Relaxed structures: P4/nmm PrOBr(001) on Pm-3m BaSnO3(100)

5 cells of PrOBr(001) on 5 of BaSnO3(100), with [1-20] along [012]; the film is strained by +0.5% and +0.5% in the plane and −0.5% along its normal. The learned potential PET-MAD placed the film on the substrate, for up to three pairs of terminations. DFT then relaxed up to 6 Å on each side of the interface, with the rest of the substrate held and the rest of the film rigid, and the same atoms of each slab alone.

The interface (25 Ba, 30 Br, 105 O, 30 Pr and 25 Sn atoms), relaxed in r2SCAN+rVV10:
215
Lattice="4.1233 8.2465 0 -8.2465 4.1233 0 0 0 56" pbc="T T F"
Sn -2.063 2.06 7.035
O -0.001 2.059 7.017
O -6.182 4.122 7.017
O -2.059 4.122 7.017
Sn -6.187 6.184 7.035
O -4.124 6.182 7.017
Sn -2.063 6.184 7.035
O -0.001 6.182 7.017
Sn 2.06 6.184 7.035
O -6.182 8.245 7.017
O -2.059 8.245 7.017
O 2.064 8.245 7.017
O -4.124 10.306 7.017
Sn -2.063 10.307 7.035
O -0.001 10.306 7.017
Ba -4.125 4.12 9.008
Ba -0.002 4.12 9.008
Ba -4.125 8.243 9.008
Ba -0.002 8.243 9.008
Ba 4.122 8.243 9.008
O -2.062 2.061 9.062
O -6.185 6.184 9.062
O -2.062 6.184 9.062
O 2.062 6.184 9.062
O -2.062 10.307 9.062
O -4.123 2.061 11.118
Sn -2.061 2.06 11.123
O 0.001 2.061 11.118
O -6.183 4.122 11.118
O -2.059 4.122 11.118
Sn -6.184 6.183 11.123
O -4.123 6.184 11.118
Sn -2.061 6.183 11.123
O 0.001 6.184 11.118
Sn 2.062 6.183 11.123
O -6.183 8.245 11.118
O -2.059 8.245 11.118
O 2.064 8.245 11.118
O -4.122 10.308 11.118
Sn -2.061 10.306 11.123
Ba 0 0 13.178
O -2.062 2.062 13.178
Ba -4.123 4.123 13.178
Ba 0 4.123 13.178
O -6.185 6.185 13.178
O -2.062 6.185 13.178
O 2.062 6.185 13.178
Ba -4.123 8.246 13.178
Ba 0 8.246 13.178
O -2.062 10.308 13.178
O -4.123 2.062 15.24
Sn -2.062 2.062 15.24
O 0 2.062 15.24
O -6.185 4.123 15.24
O -2.062 4.123 15.24
O 2.062 4.123 15.24
Sn -6.185 6.185 15.24
O -4.123 6.185 15.24
Sn -2.062 6.185 15.24
O 0 6.185 15.24
Sn 2.062 6.185 15.24
O -2.062 8.247 15.24
O 2.062 8.246 15.24
O -4.123 10.308 15.24
Sn -2.062 10.308 15.24
Ba 0 0 17.301
O -2.062 2.062 17.301
Ba -4.123 4.123 17.301
Ba 0 4.123 17.301
O -6.185 6.185 17.301
O -2.062 6.185 17.301
O 2.062 6.185 17.301
Ba -4.123 8.246 17.301
Ba 0 8.246 17.301
O -2.062 10.308 17.301
O -4.123 2.062 19.363
Sn -2.062 2.062 19.363
O 0 2.062 19.363
O -6.185 4.123 19.363
O -2.062 4.123 19.363
O 2.062 4.123 19.363
Sn -6.185 6.185 19.363
O -4.123 6.185 19.363
Sn -2.062 6.185 19.363
O 0 6.185 19.363
Sn 2.062 6.185 19.363
O -2.062 8.247 19.363
O 2.062 8.246 19.363
O -4.123 10.308 19.363
Sn -2.062 10.308 19.363
O -2.073 2.059 21.419
Ba -4.123 4.123 21.402
Ba -0.001 4.125 21.397
O -6.176 6.182 21.417
O -2.063 6.193 21.424
O 2.063 6.189 21.422
Ba -4.122 8.248 21.402
Ba -0.002 8.246 21.403
O -2.06 10.302 21.427
Ba -4.123 12.368 21.399
O 0.001 2.058 23.432
O 2.064 4.128 23.449
Sn -2.059 2.059 23.492
O -6.173 4.123 23.468
O -2.072 4.121 23.457
Sn -6.185 6.189 23.488
O -4.123 6.193 23.473
Sn -2.066 6.182 23.503
O -0.006 6.191 23.469
Sn 2.06 6.186 23.499
O -2.063 8.248 23.498
O 2.058 8.243 23.467
O -4.12 10.31 23.479
Sn -2.059 10.311 23.508
O 0.001 10.298 23.486
Ba 0.002 0.004 25.389
Ba -4.125 4.122 25.412
Ba 0.001 4.12 25.37
Ba -4.122 8.246 25.406
Ba -0.004 8.251 25.413
O -2.031 2.054 25.525
O -6.202 6.204 25.517
O -2.075 6.165 25.543
O 2.054 6.18 25.535
O -2.054 10.325 25.554
Br -3.172 2.262 28.685
Br 0.177 4.744 28.737
Br -5.567 5.548 28.693
Br 3.465 7.231 28.708
Br -2.309 8.048 28.679
Pr -0.245 1.853 30.279
Pr -2.727 5.157 30.271
Pr 0.579 7.636 30.292
Pr -5.188 8.451 30.289
Pr -1.887 10.928 30.26
O -1.483 3.505 31.447
O 1.405 3.091 31.452
O -4.367 3.917 31.457
O -7.253 4.331 31.45
O 1.819 5.981 31.455
O -1.071 6.394 31.451
O -3.953 6.806 31.456
O 2.231 8.869 31.455
O -0.659 9.279 31.457
O -3.541 9.692 31.45
Pr -3.132 2.273 32.632
Pr 0.164 4.742 32.629
Pr -5.605 5.563 32.63
Pr 3.473 7.217 32.632
Pr -2.306 8.044 32.635
Br -0.244 1.857 34.118
Br -2.718 5.156 34.118
Br 0.581 7.63 34.118
Br -5.192 8.454 34.118
Br -1.893 10.928 34.118
Br -3.131 2.268 36.116
Br 0.168 4.742 36.116
Br -5.604 5.567 36.116
Br 3.467 7.216 36.116
Br -2.306 8.041 36.116
Pr -0.245 1.857 37.604
Pr -2.719 5.155 37.604
Pr 0.58 7.629 37.604
Pr -5.192 8.454 37.604
Pr -1.894 10.928 37.604
O 1.403 3.095 38.78
O -1.481 3.506 38.782
O -4.37 3.919 38.78
O -7.253 4.331 38.782
O 1.818 5.98 38.782
O -1.071 6.393 38.78
O -3.955 6.805 38.782
O 2.228 8.867 38.78
O -0.656 9.278 38.782
O -3.545 9.692 38.78
Pr -3.13 2.271 39.958
Pr 0.168 4.745 39.958
Pr -5.604 5.57 39.958
Pr 3.467 7.219 39.958
Pr -2.306 8.044 39.958
Br -0.244 1.857 41.446
Br -2.718 5.156 41.446
Br 0.581 7.63 41.446
Br -5.192 8.454 41.446
Br -1.893 10.928 41.446
Br -3.131 2.268 43.444
Br 0.168 4.742 43.444
Br -5.604 5.567 43.444
Br 3.467 7.216 43.444
Br -2.306 8.041 43.444
Pr -0.245 1.859 44.944
Pr -2.719 5.157 44.944
Pr 0.58 7.632 44.944
Pr -5.193 8.456 44.944
Pr -1.894 10.93 44.944
O 1.408 3.095 46.154
O -1.477 3.505 46.155
O -4.364 3.919 46.154
O -7.249 4.33 46.155
O 1.822 5.979 46.155
O -1.066 6.393 46.154
O -3.951 6.804 46.155
O 2.233 8.867 46.154
O -0.652 9.278 46.155
O -3.54 9.692 46.154
Pr -3.129 2.269 47.358
Pr 0.17 4.743 47.358
Pr -5.603 5.567 47.358
Pr 3.469 7.217 47.358
Pr -2.304 8.041 47.358
Br -0.243 1.855 48.956
Br -2.717 5.154 48.956
Br 0.582 7.628 48.956
Br -5.191 8.452 48.956
Br -1.892 10.926 48.956

The strained slab of P4/nmm PrOBr(001) alone (30 Br, 30 O and 30 Pr atoms), relaxed in r2SCAN+rVV10:
90
Lattice="4.1233 8.2465 0 -8.2465 4.1233 0 0 0 33.6" pbc="T T F"
Br -3.135 2.271 6.697
Br 0.164 4.745 6.697
Br -5.608 5.57 6.697
Br 3.463 7.219 6.697
Br -2.31 8.044 6.697
Pr -0.248 1.86 8.291
Pr -2.722 5.159 8.291
Pr 0.577 7.633 8.291
Pr -5.196 8.457 8.291
Pr -1.897 10.931 8.291
O 1.401 3.097 9.466
O -1.485 3.509 9.466
O -4.371 3.922 9.466
O -7.258 4.334 9.466
O 1.814 5.983 9.466
O -1.073 6.395 9.466
O -3.959 6.808 9.466
O 2.226 8.869 9.466
O -0.66 9.282 9.466
O -3.547 9.694 9.466
Pr -3.134 2.272 10.646
Pr 0.164 4.746 10.646
Pr -5.609 5.571 10.646
Pr 3.463 7.22 10.646
Pr -2.31 8.045 10.646
Br -0.248 1.859 12.138
Br -2.722 5.158 12.138
Br 0.576 7.632 12.138
Br -5.196 8.457 12.138
Br -1.898 10.93 12.138
Br -3.135 2.27 14.136
Br 0.164 4.744 14.136
Br -5.609 5.569 14.136
Br 3.462 7.218 14.136
Br -2.31 8.043 14.136
Pr -0.249 1.859 15.624
Pr -2.723 5.157 15.624
Pr 0.576 7.631 15.624
Pr -5.197 8.456 15.624
Pr -1.898 10.93 15.624
O 1.399 3.097 16.8
O -1.485 3.508 16.802
O -4.374 3.921 16.8
O -7.258 4.333 16.802
O 1.813 5.982 16.802
O -1.075 6.395 16.8
O -3.959 6.806 16.802
O 2.223 8.869 16.8
O -0.661 9.28 16.802
O -3.549 9.694 16.8
Pr -3.135 2.273 17.978
Pr 0.164 4.747 17.978
Pr -5.609 5.572 17.978
Pr 3.463 7.221 17.978
Pr -2.31 8.046 17.978
Br -0.248 1.859 19.466
Br -2.722 5.158 19.466
Br 0.576 7.632 19.466
Br -5.196 8.457 19.466
Br -1.898 10.93 19.466
Br -3.135 2.27 21.464
Br 0.164 4.744 21.464
Br -5.609 5.569 21.464
Br 3.462 7.218 21.464
Br -2.31 8.043 21.464
Pr -0.249 1.861 22.965
Pr -2.723 5.16 22.965
Pr 0.576 7.633 22.965
Pr -5.197 8.458 22.965
Pr -1.898 10.932 22.965
O 1.404 3.097 24.174
O -1.481 3.507 24.175
O -4.369 3.921 24.174
O -7.254 4.332 24.175
O 1.818 5.981 24.175
O -1.07 6.395 24.174
O -3.955 6.806 24.175
O 2.228 8.869 24.174
O -0.656 9.28 24.175
O -3.544 9.694 24.174
Pr -3.133 2.271 25.378
Pr 0.166 4.745 25.378
Pr -5.607 5.57 25.378
Pr 3.464 7.219 25.378
Pr -2.308 8.043 25.378
Br -0.247 1.857 26.976
Br -2.721 5.156 26.976
Br 0.577 7.63 26.976
Br -5.195 8.454 26.976
Br -1.897 10.928 26.976

The interface (25 Ba, 30 Br, 105 O, 30 Pr and 25 Sn atoms), relaxed in r2SCAN+rVV10:
215
Lattice="4.1233 8.2465 0 -8.2465 4.1233 0 0 0 56" pbc="T T F"
O -2.065 2.06 7.121
O -6.188 6.183 7.121
O -2.065 6.183 7.121
O 2.059 6.183 7.121
O -2.065 10.307 7.121
Ba -8.245 4.122 7.245
Ba -4.122 4.122 7.245
Ba 0.001 4.122 7.245
Ba -4.122 8.245 7.245
Ba 0.001 8.245 7.245
Sn -2.063 2.059 9.16
O 0 2.06 9.182
O -6.184 4.122 9.182
O -2.061 4.122 9.182
Sn -6.186 6.183 9.16
O -4.123 6.183 9.182
Sn -2.063 6.183 9.16
O 0 6.183 9.182
Sn 2.061 6.183 9.16
O -6.184 8.245 9.182
O -2.061 8.245 9.182
O 2.062 8.245 9.182
O -4.123 10.307 9.182
Sn -2.063 10.306 9.16
O 0 10.307 9.182
O -2.063 2.062 11.231
O -6.186 6.185 11.231
O -2.063 6.185 11.231
O 2.061 6.185 11.231
O -2.063 10.309 11.231
Ba -4.126 4.12 11.26
Ba -0.003 4.12 11.26
Ba -4.126 8.244 11.26
Ba -0.002 8.244 11.26
Ba 4.121 8.244 11.26
O -4.123 2.062 13.294
Sn -2.062 2.062 13.294
O 0 2.062 13.294
O -6.185 4.123 13.294
O -2.062 4.123 13.294
O 2.062 4.123 13.294
Sn -6.185 6.185 13.294
O -4.123 6.185 13.294
Sn -2.062 6.185 13.294
O 0 6.185 13.294
Sn 2.062 6.185 13.294
O -2.062 8.247 13.294
O 2.062 8.246 13.294
O -4.123 10.308 13.294
Sn -2.062 10.308 13.294
Ba 0 0 15.356
O -2.062 2.062 15.356
Ba -4.123 4.123 15.356
Ba 0 4.123 15.356
O -6.185 6.185 15.356
O -2.062 6.185 15.356
O 2.062 6.185 15.356
Ba -4.123 8.246 15.356
Ba 0 8.246 15.356
O -2.062 10.308 15.356
O -4.123 2.062 17.418
Sn -2.062 2.062 17.418
O 0 2.062 17.418
O -6.185 4.123 17.418
O -2.062 4.123 17.418
O 2.062 4.123 17.418
Sn -6.185 6.185 17.418
O -4.123 6.185 17.418
Sn -2.062 6.185 17.418
O 0 6.185 17.418
Sn 2.062 6.185 17.418
O -2.062 8.247 17.418
O 2.062 8.246 17.418
O -4.123 10.308 17.418
Sn -2.062 10.308 17.418
Ba 0 0 19.479
O -2.062 2.062 19.479
Ba -4.123 4.123 19.479
Ba 0 4.123 19.479
O -6.185 6.185 19.479
O -2.062 6.185 19.479
O 2.062 6.185 19.479
Ba -4.123 8.246 19.479
Ba 0 8.246 19.479
O -2.062 10.308 19.479
O -4.126 2.066 21.549
Sn -2.061 2.061 21.532
O 0.003 2.058 21.544
O -6.188 4.125 21.539
O -2.063 4.117 21.528
Sn -6.186 6.182 21.54
O -4.131 6.185 21.532
Sn -2.064 6.182 21.521
O 0.002 6.183 21.539
Sn 2.064 6.187 21.527
O 2.064 8.25 21.53
O -2.062 8.25 21.542
O -4.122 10.309 21.527
Sn -2.065 10.311 21.535
O 2.06 4.119 21.551
O -2.043 2.049 23.596
Ba -4.135 4.121 23.642
Ba 0.007 4.11 23.626
O -6.195 6.156 23.63
O -2.098 6.165 23.551
O 2.106 6.199 23.576
Ba -4.13 8.245 23.634
Ba 0 8.257 23.614
O -2.085 10.352 23.606
Ba -8.241 4.127 23.654
Sn -2.057 6.182 25.548
O -0.004 6.192 25.485
O -2.053 8.233 25.533
Sn -2.067 2.065 25.614
O -2.046 4.128 25.578
O 2.053 4.135 25.628
O -4.107 6.186 25.638
Sn 2.054 6.189 25.584
O 2.027 8.246 25.635
Sn -2.068 10.298 25.632
O -0.004 10.293 25.626
O -0.008 2.072 25.717
Sn -6.18 6.185 25.667
O -4.134 10.297 25.673
O -6.178 4.115 25.759
Br -5.66 6.592 28.614
Br -2.268 9.223 28.625
Br -3.068 3.31 28.654
Br 0.202 5.823 28.668
Br 3.488 8.279 28.672
Pr -0.234 2.92 30.198
Pr -6.013 3.754 30.195
Pr -2.69 6.215 30.205
Pr 0.615 8.712 30.193
Pr -5.177 9.556 30.198
O -3.936 7.878 31.335
O -1.875 1.695 31.394
O 1.428 4.167 31.366
O -1.466 4.582 31.38
O -4.348 4.998 31.359
O -7.232 5.408 31.385
O 1.836 7.058 31.389
O -1.055 7.469 31.359
O -0.639 10.354 31.377
O -3.526 10.764 31.389
Pr 0.188 5.817 32.546
Pr -5.585 6.648 32.546
Pr -2.286 9.113 32.545
Pr -3.119 3.342 32.553
Pr 3.487 8.296 32.563
Br -0.226 2.932 34.033
Br -5.999 3.757 34.033
Br -2.701 6.231 34.033
Br 0.598 8.704 34.033
Br -5.175 9.529 34.033
Br -3.113 3.343 36.032
Br 0.186 5.817 36.032
Br -5.587 6.642 36.032
Br 3.484 8.291 36.032
Br -2.288 9.116 36.032
Pr -0.227 2.931 37.519
Pr -6 3.756 37.519
Pr -2.701 6.23 37.519
Pr 0.598 8.704 37.519
Pr -5.175 9.529 37.519
O -1.878 1.696 38.696
O 1.421 4.169 38.696
O -1.463 4.581 38.697
O -4.352 4.994 38.696
O -7.236 5.405 38.697
O 1.835 7.055 38.697
O -1.054 7.468 38.696
O -3.937 7.879 38.697
O -0.639 10.353 38.697
O -3.528 10.767 38.696
Pr -3.113 3.346 39.873
Pr 0.186 5.82 39.873
Pr -5.587 6.645 39.873
Pr 3.484 8.294 39.873
Pr -2.288 9.119 39.873
Br -0.226 2.932 41.361
Br -5.999 3.757 41.361
Br -2.701 6.231 41.361
Br 0.598 8.704 41.361
Br -5.175 9.529 41.361
Br -3.113 3.343 43.36
Br 0.186 5.817 43.36
Br -5.587 6.642 43.36
Br 3.484 8.291 43.36
Br -2.288 9.116 43.36
Pr -0.227 2.934 44.86
Pr -6 3.758 44.86
Pr -2.701 6.232 44.86
Pr 0.598 8.706 44.86
Pr -5.175 9.531 44.86
O -1.873 1.695 46.069
O 1.426 4.169 46.069
O -1.459 4.58 46.071
O -4.347 4.994 46.069
O -7.232 5.405 46.071
O 1.84 7.054 46.071
O -1.048 7.468 46.069
O -3.933 7.879 46.071
O -0.634 10.353 46.071
O -3.522 10.767 46.069
Pr -3.111 3.344 47.274
Pr 0.188 5.818 47.274
Pr -5.585 6.642 47.274
Pr 3.486 8.292 47.274
Pr -2.286 9.116 47.274
Br -0.226 2.93 48.872
Br -5.998 3.754 48.872
Br -2.7 6.228 48.872
Br 0.599 8.702 48.872
Br -5.173 9.527 48.872
